Relaxed crystal structures

BaTi3Nb4O17 (Cmcm), relaxed in r2SCAN:
{"group": "Cmcm", "cell": {"a": 6.643, "b": 8.989, "c": 21.179}, "sites": [["Ba", "4c", 0, 0.476, 0.25], ["Ti", "4a", 0, 0, 0], ["Ti", "8f", 0, 0.3868, 0.5563], ["Nb", "8f", 0, 0.1557, 0.6596], ["Nb", "8f", 0, 0.2355, 0.1052], ["O", "4c", 0, 0.7973, 0.25], ["O", "8f", 0, 0.0482, 0.1633], ["O", "8f", 0, 0.1674, 0.5628], ["O", "8f", 0, 0.3849, 0.6398], ["O", "8f", 0, 0.394, 0.043], ["O", "16h", 0.1949, 0.1115, 0.0506], ["O", "16h", 0.2034, 0.3181, 0.158]]}

BaTi6O13 (P-1), relaxed in r2SCAN:
{"group": "P-1", "cell": {"a": 7.481, "b": 7.538, "c": 9.893, "alpha": 72.44, "beta": 74.54, "gamma": 60.98}, "sites": [["Ba", "2i", 0.1757, 0.0313, 0.1307], ["Ti", "2i", 0.0919, 0.1554, 0.503], ["Ti", "2i", 0.1813, 0.3715, 0.7517], ["Ti", "2i", 0.2548, 0.5079, 0.2793], ["Ti", "2i", 0.2908, 0.5411, 0.9809], ["Ti", "2i", 0.3692, 0.7247, 0.5028], ["Ti", "2i", 0.4218, 0.9164, 0.7682], ["O", "2i", 0.0472, 0.4147, 0.3743], ["O", "2i", 0.0628, 0.6754, 0.1405], ["O", "2i", 0.1017, 0.8739, 0.5995], ["O", "2i", 0.1302, 0.542, 0.8721], ["O", "2i", 0.1909, 0.7115, 0.3767], ["O", "2i", 0.2236, 0.1513, 0.6397], ["O", "2i", 0.2406, 0.8288, 0.8904], ["O", "2i", 0.3317, 0.9899, 0.3875], ["O", "2i", 0.3442, 0.2925, 0.1395], ["O", "2i", 0.3734, 0.1308, 0.853], ["O", "2i", 0.3818, 0.4457, 0.6092], ["O", "2i", 0.4446, 0.5828, 0.117], ["O", "2i", 0.4827, 0.2763, 0.3666]]}

BaTi6O13 (P-1), relaxed in r2SCAN:
{"group": "P-1", "cell": {"a": 8.1, "b": 7.536, "c": 9.143, "alpha": 90, "beta": 99.84, "gamma": 76.54}, "sites": [["Ba", "2i", 0.9102, 0.7726, 0.2499], ["Ti", "2i", 0.2293, 0.9429, 0.0942], ["Ti", "2i", 0.2277, 0.442, 0.0956], ["Ti", "2i", 0.3426, 0.9157, 0.4352], ["Ti", "2i", 0.3437, 0.4127, 0.438], ["Ti", "2i", 0.4621, 0.882, 0.7754], ["Ti", "2i", 0.4635, 0.3864, 0.7777], ["O", "1a", 0, 0, 0], ["O", "1c", 0, 0.5, 0], ["O", "2i", 0.4762, 0.8809, 0.2407], ["O", "2i", 0.4788, 0.3803, 0.2401], ["O", "2i", 0.1574, 0.9517, 0.2898], ["O", "2i", 0.1589, 0.4695, 0.2899], ["O", "2i", 0.5913, 0.8519, 0.575], ["O", "2i", 0.5922, 0.3521, 0.5694], ["O", "2i", 0.271, 0.9458, 0.6142], ["O", "2i", 0.2713, 0.4191, 0.6151], ["O", "2i", 0.7161, 0.8206, 0.8864], ["O", "2i", 0.713, 0.3221, 0.8896], ["O", "2i", 0.3325, 0.9284, 0.9141], ["O", "2i", 0.3338, 0.4052, 0.9151]]}

Ti3SnO8 (P2/m), relaxed in r2SCAN:
{"group": "P2/m", "cell": {"a": 9.29, "b": 3.014, "c": 4.639, "beta": 89.93}, "sites": [["Sn", "1a", 0, 0, 0], ["Ti", "1d", 0.5, 0, 0], ["Ti", "2n", 0.2568, 0.5, 0.5001], ["O", "2m", 0.1604, 0, 0.3123], ["O", "2m", 0.6485, 0, 0.3047], ["O", "2n", 0.4044, 0.5, 0.1935], ["O", "2n", 0.896, 0.5, 0.2052]]}
